Relaxed structures from a DFT study of H on N's site at the threading mixed (a+c) dislocation in GaN (P63mc)

They can include metastable forms and reference structures, such as a clean host or a free molecule. Learned potentials proposed many of the starting structures, and made any amorphous part.

The defect in the dipole's cell (Ga336HN335, charge -2), relaxed in r2SCAN:
672
Lattice="19.2073 -19.3712 2.4399 18.9034 19.3712 -3.2153 0 0 10.3674" pbc="T T T"
N 21.724 9.213 -1.758
N 17.007 11.98 -1.793
N 23.356 11.992 -1.769
N 20.201 11.977 -1.713
N 15.593 14.842 -1.661
N 18.79 14.761 -1.585
N 21.955 14.758 -1.594
Ga 28.048 7.447 -1.511
Ga 13.72 10.105 -1.505
Ga 15.316 7.263 -1.356
Ga 26.459 10.16 -1.364
N 20.657 17.535 -1.379
N 17.495 17.574 -1.354
Ga 24.918 7.423 -1.204
Ga 16.912 10.104 -1.231
Ga 23.311 10.155 -1.163
Ga 15.384 12.932 -1.223
Ga 24.952 12.913 -1.165
Ga 26.62 4.716 -1.15
Ga 18.557 7.34 -1.124
Ga 21.763 7.385 -1.08
Ga 20.13 10.126 -1.117
Ga 18.607 12.891 -1.064
Ga 21.796 12.903 -1.052
Ga 23.504 4.651 -0.958
Ga 20.333 4.608 -0.922
Ga 17.226 15.691 -0.901
Ga 20.398 15.669 -0.882
Ga 28.581 2.078 -0.846
Ga 22.284 1.865 -0.671
Ga 25.429 1.929 -0.748
Ga 19.111 18.452 -0.652
Ga 35.331 0.962 -0.586
Ga 32.187 1.246 -0.616
Ga 19.129 1.82 -0.645
N 32.572 4.78 -0.364
N 7.085 4.639 -0.271
Ga 12.846 0.536 -0.127
Ga 34.167 3.772 -0.101
N 10.36 4.57 -0.102
N 8.87 7.395 -0.063
Ga 9.883 0.84 0.042
Ga 3.573 0.919 0.082
Ga 6.736 0.912 0.059
N 10.548 10.209 0.095
N 12.13 7.308 0.236
Ga 16.781 -3.801 0.304
Ga 5.449 3.697 0.278
Ga 8.659 3.666 0.342
N 29.564 4.795 0.26
N 13.737 4.39 0.427
N 27.988 7.47 0.429
Ga 7.218 6.476 0.454
N 13.757 10.134 0.472
Ga 11.931 3.574 0.57
Ga 10.433 6.416 0.648
N 15.344 7.259 0.617
N 26.415 10.183 0.58
Ga 31.434 -6.273 0.69
N 12.204 -4.774 0.73
Ga 31.193 4.052 0.723
N 24.896 7.42 0.742
N 16.938 10.108 0.737
Ga 15.398 -6.589 0.83
N 26.593 4.695 0.792
N 18.573 7.322 0.839
N 20.13 10.13 0.84
N 23.289 10.166 0.787
N 24.908 12.945 0.784
N 15.427 12.963 0.754
N 10.649 -7.438 0.89
N 17.125 4.493 0.927
Ga 29.614 6.596 0.881
N 21.763 7.375 0.874
Ga 12.09 9.203 0.886
N 18.606 12.912 0.897
N 21.771 12.926 0.902
N 20.355 4.579 1.037
N 23.513 4.629 0.992
Ga 13.679 6.284 1.039
Ga 13.849 -9.273 1.075
H 31.886 -3.724 1.063
N 33.591 -1.563 1.095
N 28.632 2.012 1.107
Ga 28.026 9.269 1.063
Ga 13.752 12.002 1.144
N 17.223 15.728 1.065
N 20.369 15.705 1.075
N 7.561 -7.388 1.248
Ga 13.845 -4.059 1.186
N 25.463 1.892 1.21
Ga 15.297 9.15 1.233
Ga 12.282 -6.586 1.338
N 9.232 -4.669 1.278
N 32.227 1.361 1.323
N 15.996 1.637 1.342
N 19.151 1.778 1.314
N 22.308 1.838 1.285
Ga 26.508 6.531 1.304
Ga 24.888 9.246 1.348
N 19.071 18.496 1.303
N 30.311 -0.529 1.366
N 35.382 1.064 1.375
Ga 28.197 3.834 1.381
Ga 16.96 6.387 1.418
Ga 18.524 9.189 1.436
Ga 16.966 11.965 1.421
Ga 10.7 -9.243 1.503
N 6.176 -4.61 1.518
Ga 33.348 -3.427 1.507
N 24.199 -0.916 1.55
N 27.315 -0.813 1.494
Ga 23.374 6.479 1.513
Ga 21.727 9.22 1.473
Ga 20.18 11.969 1.514
Ga 23.356 11.987 1.466
N 11.2 -1.989 1.568
N 21.051 -0.964 1.617
Ga 15.58 3.514 1.573
Ga 25.13 3.739 1.649
Ga 20.194 6.445 1.552
Ga 18.765 14.737 1.646
Ga 21.934 14.742 1.638
Ga 15.593 14.782 1.589
N 29.297 -3.508 1.732
N 8.064 -1.853 1.7
N 14.751 -1.371 1.696
N 17.882 -1.058 1.701
Ga 18.802 3.647 1.732
Ga 21.991 3.696 1.745
Ga 9.173 -6.507 1.79
N 26.146 -3.669 1.847
N 4.911 -1.834 1.79
Ga 35.199 -0.808 1.834
N 12.825 0.565 1.803
N 34.147 3.874 1.834
Ga 10.836 -3.826 1.857
N 22.981 -3.712 1.876
Ga 32.123 -0.595 1.892
Ga 27.125 1.042 1.916
Ga 17.461 17.537 1.872
Ga 20.624 17.512 1.851
N 19.845 -3.752 1.986
N 3.604 0.941 2.037
N 6.762 0.937 2.013
N 9.896 0.879 1.993
Ga 20.791 0.908 2.043
Ga 23.95 0.949 1.985
Ga 30.326 1.406 1.971
N 23.074 -14.727 2.136
N 24.807 -6.47 2.103
Ga 29.006 -1.704 2.146
Ga 17.656 0.83 2.086
Ga 33.84 2.018 2.149
N 19.904 -14.725 2.21
N 24.832 -11.972 2.246
N 23.268 -9.233 2.235
N 21.613 -6.494 2.152
N 28.07 -6.417 2.222
N 16.757 -3.885 2.24
Ga 7.778 -3.711 2.151
Ga 14.648 0.576 2.242
N 5.475 3.717 2.235
N 21.632 -11.985 2.269
N 20.092 -9.253 2.347
N 26.493 -9.203 2.286
Ga 4.651 -3.693 2.286
Ga 22.693 -1.842 2.318
Ga 25.853 -1.795 2.258
N 8.688 3.696 2.304
N 16.786 -14.662 2.403
N 18.477 -11.973 2.438
N 18.468 -6.543 2.356
Ga 19.538 -1.886 2.407
Ga 12.874 -1.399 2.405
Ga 9.708 -1.004 2.396
N 7.237 6.486 2.414
Ga 16.382 -2.038 2.52
Ga 3.363 -0.924 2.527
Ga 6.529 -0.931 2.473
N 11.959 3.592 2.525
N 31.077 3.797 2.542
Ga 19.611 -18.455 2.569
N 16.939 -9.26 2.618
Ga 21.468 -4.627 2.644
Ga 24.63 -4.586 2.574
Ga 27.904 -4.478 2.555
N 10.468 6.426 2.614
Ga 21.48 -15.685 2.745
N 31.453 -6.307 2.743
Ga 11.561 1.7 2.72
Ga 8.387 1.819 2.739
Ga 5.218 1.852 2.733
N 15.34 -11.938 2.761
Ga 23.241 -7.371 2.8
Ga 26.461 -7.312 2.83
N 15.339 -6.563 2.769
Ga 18.376 -4.687 2.837
Ga 2.054 1.847 2.765
N 29.548 6.551 2.819
Ga 18.339 -15.682 2.861
Ga 20.067 -12.922 2.949
Ga 23.23 -12.906 2.854
Ga 21.702 -10.154 2.925
Ga 24.885 -10.118 2.888
Ga 20.088 -7.414 2.929
Ga 7.104 4.618 2.95
Ga 32.68 4.698 2.883
N 12.129 9.188 2.857
Ga 28.1 -10.095 3.019
N 13.791 -9.241 3.015
N 13.724 -3.781 3.004
N 13.741 6.289 3.017
N 27.975 9.247 3.004
Ga 18.556 -10.167 3.116
Ga 29.723 -7.234 3.094
Ga 10.362 4.535 3.11
N 13.754 12.041 3.112
Ga 16.941 -12.892 3.189
N 12.21 -11.895 3.204
Ga 16.969 -7.444 3.228
N 26.451 6.493 3.248
Ga 8.856 7.39 3.151
N 15.33 9.153 3.201
N 12.218 -6.529 3.278
Ga 15.314 -4.725 3.324
N 28.101 3.752 3.318
N 24.859 9.234 3.294
Ga 10.498 10.214 3.3
N 10.643 -9.207 3.444
N 33.341 -3.496 3.439
N 16.988 6.369 3.383
Ga 12.083 7.303 3.446
N 18.541 9.187 3.397
N 21.722 9.213 3.426
N 16.982 11.983 3.388
N 23.351 11.993 3.416
Ga 15.418 -10.148 3.452
N 15.538 3.514 3.519
Ga 29.701 4.75 3.504
N 20.186 6.423 3.509
N 23.341 6.452 3.463
N 20.19 11.98 3.471
N 15.499 14.831 3.549
Ga 13.834 -12.811 3.604
Ga 31.758 -4.589 3.603
N 25.064 3.692 3.595
N 18.754 14.763 3.606
N 21.942 14.76 3.592
Ga 13.843 -7.449 3.673
N 9.113 -6.465 3.733
N 18.765 3.617 3.691
N 21.942 3.657 3.699
Ga 13.769 4.419 3.66
Ga 28.046 7.449 3.673
Ga 13.693 10.154 3.679
N 10.739 -3.742 3.791
N 35.145 -0.804 3.79
N 32.115 -0.595 3.834
Ga 15.306 7.282 3.828
Ga 26.458 10.16 3.82
N 20.642 17.532 3.807
N 17.462 17.56 3.828
Ga 12.271 -10.112 3.874
N 23.885 0.901 3.941
N 27.067 0.995 3.872
N 30.285 1.335 3.911
Ga 12.354 -4.73 3.976
N 17.607 0.787 4.035
N 20.734 0.86 3.995
Ga 26.621 4.714 4.034
Ga 24.918 7.422 3.98
Ga 16.908 10.109 3.958
Ga 23.309 10.155 4.021
Ga 15.357 12.929 3.975
Ga 24.949 12.913 4.02
Ga 10.715 -7.42 4.135
N 7.712 -3.661 4.097
N 28.952 -1.747 4.125
N 33.845 2.086 4.099
Ga 17.085 4.548 4.14
Ga 18.555 7.343 4.06
Ga 21.762 7.385 4.104
Ga 20.126 10.128 4.067
Ga 18.591 12.891 4.123
Ga 21.789 12.903 4.133
N 4.603 -3.653 4.237
N 25.794 -1.847 4.213
N 14.61 0.546 4.175
Ga 23.507 4.647 4.224
N 22.633 -1.893 4.272
N 12.82 -1.329 4.34
Ga 28.588 2.077 4.341
Ga 20.334 4.608 4.261
Ga 17.163 15.685 4.293
Ga 20.376 15.668 4.305
N 19.48 -1.941 4.36
Ga 33.504 -1.731 4.355
N 9.649 -0.954 4.355
N 6.473 -0.885 4.429
Ga 25.442 1.915 4.433
N 19.645 -18.419 4.526
Ga 7.587 -7.391 4.489
Ga 9.263 -4.695 4.522
N 24.586 -4.633 4.529
N 27.847 -4.576 4.532
N 16.376 -2.118 4.469
N 3.315 -0.882 4.481
Ga 19.131 1.82 4.539
Ga 22.289 1.863 4.512
Ga 19.086 18.444 4.533
N 21.408 -4.672 4.593
Ga 30.305 -0.546 4.611
Ga 35.344 0.977 4.606
Ga 32.193 1.243 4.568
Ga 15.978 1.715 4.563
N 21.501 -15.662 4.699
Ga 27.328 -0.807 4.717
N 11.498 1.779 4.677
N 2.007 1.887 4.72
N 5.175 1.889 4.688
N 8.348 1.863 4.695
N 18.354 -15.634 4.811
N 23.236 -12.894 4.809
N 24.881 -10.126 4.847
N 23.205 -7.395 4.755
N 26.439 -7.35 4.796
N 18.293 -4.747 4.781
Ga 6.169 -4.627 4.755
Ga 11.149 -2.076 4.802
Ga 21.041 -0.929 4.845
Ga 24.198 -0.894 4.782
N 32.577 4.789 4.821
N 20.061 -12.903 4.898
N 21.681 -10.156 4.876
N 20.034 -7.436 4.876
Ga 8.033 -1.886 4.927
Ga 14.728 -1.286 4.933
Ga 17.87 -0.996 4.924
N 7.083 4.636 4.911
N 28.116 -10.113 4.985
Ga 4.881 -1.855 5.02
N 16.915 -12.862 5.131
N 18.518 -10.166 5.061
N 29.741 -7.282 5.077
Ga 22.983 -3.682 5.104
Ga 26.177 -3.645 5.068
Ga 12.847 0.535 5.057
Ga 34.168 3.775 5.083
N 10.359 4.568 5.081
N 8.864 7.385 5.116
N 16.896 -7.474 5.171
Ga 19.844 -3.712 5.219
Ga 29.332 -3.488 5.2
Ga 9.884 0.839 5.225
Ga 6.738 0.912 5.243
Ga 18.107 -17.493 5.284
Ga 24.798 -6.431 5.33
N 15.192 -4.816 5.261
Ga 3.576 0.919 5.266
N 10.53 10.182 5.267
Ga 19.961 -14.753 5.445
Ga 23.111 -14.75 5.365
N 15.362 -10.157 5.392
Ga 21.619 -6.464 5.384
Ga 28.033 -6.367 5.44
N 31.379 -4.411 5.443
N 29.558 4.807 5.44
N 12.127 7.305 5.42
N 13.773 -12.829 5.543
Ga 21.666 -11.99 5.502
Ga 24.844 -11.972 5.471
Ga 23.279 -9.214 5.465
Ga 26.481 -9.182 5.509
Ga 16.784 -3.801 5.487
Ga 5.449 3.696 5.461
Ga 8.658 3.665 5.525
Ga 16.861 -14.709 5.644
Ga 20.123 -9.241 5.584
N 13.766 -7.481 5.612
Ga 18.494 -6.512 5.596
N 13.736 4.39 5.61
Ga 7.215 6.471 5.637
N 27.986 7.475 5.612
N 13.747 10.141 5.646
Ga 18.531 -11.989 5.677
N 12.208 -10.133 5.813
Ga 11.931 3.573 5.753
Ga 10.43 6.413 5.831
N 15.34 7.262 5.798
N 26.413 10.185 5.764
Ga 16.99 -9.268 5.859
N 12.204 -4.773 5.913
Ga 31.19 4.076 5.898
N 24.894 7.423 5.925
N 16.933 10.11 5.923
N 15.403 12.952 5.938
Ga 15.409 -11.97 6.002
Ga 15.399 -6.588 6.014
Ga 31.287 -6.297 6.023
N 26.59 4.702 5.975
N 18.571 7.324 6.022
N 20.126 10.132 6.024
N 23.287 10.167 5.971
N 24.906 12.946 5.968
N 10.648 -7.437 6.074
N 17.122 4.494 6.11
Ga 29.612 6.605 6.066
N 21.761 7.377 6.057
Ga 12.088 9.202 6.067
N 18.594 12.911 6.08
N 21.766 12.927 6.086
N 20.353 4.581 6.22
N 23.508 4.634 6.174
Ga 13.679 6.283 6.222
Ga 28.025 9.273 6.248
N 17.169 15.722 6.248
Ga 13.849 -9.271 6.258
N 33.47 -1.716 6.31
N 28.629 2.026 6.29
Ga 13.702 12.033 6.334
N 20.35 15.703 6.259
Ga 12.278 -11.933 6.447
N 7.559 -7.388 6.432
Ga 13.846 -4.059 6.369
N 25.45 1.907 6.387
Ga 15.288 9.157 6.412
Ga 12.281 -6.585 6.522
N 9.231 -4.669 6.462
N 30.275 -0.511 6.539
N 32.23 1.334 6.508
N 15.995 1.637 6.525
N 19.149 1.779 6.496
N 22.305 1.841 6.468
Ga 26.506 6.536 6.488
Ga 24.886 9.248 6.532
N 19.056 18.49 6.486
Ga 33.035 -3.609 6.643
N 35.355 1.013 6.563
Ga 28.195 3.847 6.564
Ga 16.958 6.389 6.6
Ga 18.52 9.192 6.62
Ga 16.948 11.971 6.608
Ga 23.352 11.989 6.649
Ga 10.699 -9.242 6.687
N 6.171 -4.61 6.703
N 24.188 -0.911 6.733
N 27.273 -0.773 6.651
Ga 20.192 6.446 6.736
Ga 23.372 6.483 6.696
Ga 21.725 9.223 6.656
Ga 20.173 11.972 6.697
Ga 15.481 14.787 6.73
N 11.199 -1.989 6.752
N 21.046 -0.962 6.8
Ga 15.58 3.514 6.757
Ga 25.124 3.749 6.831
Ga 18.73 14.74 6.821
Ga 21.922 14.744 6.82
N 8.062 -1.853 6.884
N 14.751 -1.372 6.879
N 17.881 -1.057 6.885
Ga 18.801 3.649 6.915
Ga 21.989 3.699 6.928
Ga 9.171 -6.507 6.973
Ga 10.835 -3.827 7.04
N 26.106 -3.668 7.016
N 29.125 -3.401 7.017
N 4.904 -1.834 6.975
Ga 35.13 -0.876 7.011
N 12.825 0.564 6.987
N 34.146 3.86 7.017
Ga 20.614 17.511 7.032
N 22.967 -3.711 7.057
Ga 32.077 -0.61 7.086
Ga 27.105 1.069 7.092
Ga 17.437 17.531 7.051
N 18.059 -17.453 7.239
N 19.84 -3.751 7.169
N 3.599 0.939 7.221
N 6.76 0.936 7.197
N 9.895 0.877 7.176
Ga 20.788 0.909 7.225
Ga 23.945 0.954 7.168
Ga 30.327 1.429 7.157
N 23.074 -14.727 7.32
N 21.61 -6.494 7.336
N 24.799 -6.471 7.288
Ga 7.774 -3.711 7.335
Ga 17.654 0.831 7.269
Ga 33.836 2.003 7.332
N 19.907 -14.722 7.394
N 24.83 -11.974 7.429
N 23.266 -9.234 7.419
N 28.055 -6.417 7.402
N 16.755 -3.884 7.424
Ga 25.84 -1.79 7.435
Ga 28.93 -1.603 7.377
Ga 14.647 0.576 7.426
N 5.471 3.714 7.419
N 21.632 -11.985 7.453
N 20.091 -9.253 7.531
N 26.487 -9.207 7.47
N 18.467 -6.542 7.54
Ga 4.643 -3.694 7.471
Ga 22.685 -1.841 7.501
N 8.686 3.693 7.488
N 16.788 -14.66 7.587
N 18.478 -11.972 7.622
Ga 19.534 -1.885 7.59
Ga 12.873 -1.4 7.589
Ga 9.706 -1.006 7.58
N 7.231 6.477 7.597
Ga 16.381 -2.038 7.703
Ga 3.353 -0.926 7.711
Ga 6.525 -0.932 7.657
N 11.958 3.588 7.707
N 31.075 3.79 7.712
Ga 19.617 -18.452 7.754
N 16.939 -9.258 7.801
Ga 21.459 -4.627 7.828
Ga 24.606 -4.586 7.76
Ga 27.825 -4.486 7.785
N 10.465 6.418 7.798
Ga 21.482 -15.685 7.929
N 15.342 -11.935 7.944
Ga 11.56 1.697 7.903
Ga 2.046 1.843 7.949
Ga 5.214 1.849 7.917
Ga 8.386 1.817 7.922
Ga 18.342 -15.677 8.048
Ga 23.229 -12.906 8.038
Ga 23.236 -7.374 7.985
Ga 26.453 -7.316 8.019
N 15.339 -6.562 7.952
N 31.38 -6.354 7.956
Ga 18.373 -4.687 8.021
N 29.55 6.548 8.004
N 12.13 9.172 8.042
Ga 20.067 -12.92 8.134
Ga 21.7 -10.155 8.109
Ga 24.881 -10.121 8.074
Ga 20.086 -7.414 8.113
Ga 7.101 4.613 8.134
Ga 32.68 4.688 8.065
Ga 28.092 -10.11 8.204
N 13.791 -9.24 8.198
N 13.723 -3.78 8.188
N 13.743 6.279 8.201
N 27.977 9.246 8.188
Ga 18.555 -10.166 8.3
Ga 29.703 -7.273 8.319
Ga 10.361 4.53 8.293
Ga 8.85 7.378 8.335
N 13.849 11.937 8.31
Ga 16.942 -12.89 8.373
N 12.21 -11.892 8.388
Ga 16.969 -7.443 8.412
N 26.452 6.496 8.431
N 15.352 9.116 8.383
N 12.217 -6.528 8.462
Ga 15.313 -4.724 8.508
N 28.1 3.759 8.501
N 24.861 9.234 8.478
Ga 10.489 10.195 8.484
Ga 15.418 -10.145 8.635
N 10.642 -9.206 8.628
N 33.105 -3.598 8.644
N 16.997 6.357 8.566
N 23.341 6.454 8.646
Ga 12.083 7.293 8.627
N 18.547 9.183 8.581
N 15.539 3.511 8.703
Ga 29.705 4.745 8.69
N 20.188 6.422 8.693
Ga 13.837 -12.804 8.789
N 25.06 3.701 8.777
Ga 13.769 4.413 8.844
Ga 13.843 -7.447 8.856
N 9.111 -6.464 8.916
N 18.767 3.613 8.874
N 21.94 3.659 8.882
N 10.737 -3.742 8.975
N 35.113 -0.83 8.955
N 32.09 -0.588 9.019
Ga 12.271 -10.109 9.058
N 23.877 0.908 9.124
N 27.042 1.023 9.051
N 30.285 1.353 9.099
Ga 12.353 -4.729 9.16
N 17.605 0.786 9.219
N 20.731 0.861 9.179
Ga 10.715 -7.419 9.318
Ga 31.402 -4.585 9.266
N 7.709 -3.661 9.281
N 28.867 -1.631 9.312
N 33.841 2.081 9.282
Ga 17.089 4.542 9.325
N 4.596 -3.653 9.421
N 25.77 -1.836 9.394
N 14.608 0.545 9.359
N 19.475 -1.941 9.544
N 22.62 -1.892 9.455
Ga 33.451 -1.766 9.503
N 12.818 -1.329 9.524
N 9.647 -0.954 9.539
N 6.47 -0.885 9.613
N 19.635 -18.428 9.71
Ga 7.585 -7.389 9.673
Ga 9.261 -4.694 9.706
N 24.56 -4.63 9.716
N 27.757 -4.57 9.735
N 16.373 -2.119 9.653
N 3.309 -0.883 9.665
Ga 15.977 1.714 9.747
N 21.397 -4.673 9.778
Ga 30.291 -0.542 9.805
N 21.497 -15.666 9.883
N 23.199 -7.398 9.94
Ga 6.165 -4.625 9.938
Ga 27.282 -0.77 9.916
N 11.497 1.779 9.861
N 2.003 1.885 9.903
N 5.174 1.889 9.872
N 8.347 1.864 9.879
N 18.347 -15.651 9.997
N 23.233 -12.897 9.993
N 24.877 -10.13 10.031
N 26.427 -7.355 9.982
N 18.288 -4.748 9.965
Ga 11.148 -2.075 9.986
Ga 21.034 -0.927 10.029
Ga 24.182 -0.889 9.963
N 20.057 -12.908 10.083
N 21.679 -10.158 10.06
N 20.031 -7.438 10.06
Ga 29.381 -3.482 10.138
Ga 8.031 -1.885 10.111
Ga 14.726 -1.287 10.117
Ga 17.867 -0.996 10.108
N 18.516 -10.168 10.245
N 28.103 -10.139 10.17
Ga 4.877 -1.855 10.202
N 16.914 -12.868 10.314
N 29.689 -7.35 10.273
Ga 22.969 -3.68 10.29
Ga 26.148 -3.636 10.259
N 16.895 -7.475 10.355
N 15.19 -4.817 10.444
Ga 19.838 -3.712 10.404
Ga 18.089 -17.516 10.466
Ga 23.108 -14.753 10.549
Ga 24.794 -6.43 10.51
Ga 19.955 -14.761 10.628
N 15.362 -10.161 10.576
Ga 23.278 -9.216 10.648
Ga 21.616 -6.465 10.567
Ga 28.034 -6.364 10.617
N 13.773 -12.836 10.728
Ga 21.663 -11.993 10.686
Ga 24.842 -11.975 10.655
Ga 26.481 -9.185 10.689
Ga 16.858 -14.716 10.827
Ga 20.121 -9.243 10.768
N 13.766 -7.482 10.796
Ga 18.492 -6.513 10.78
Ga 18.529 -11.992 10.861
N 12.209 -10.135 10.997
Ga 16.989 -9.269 11.043
Ga 15.409 -11.973 11.187
Ga 12.279 -11.935 11.631
N 18.05 -17.463 12.419
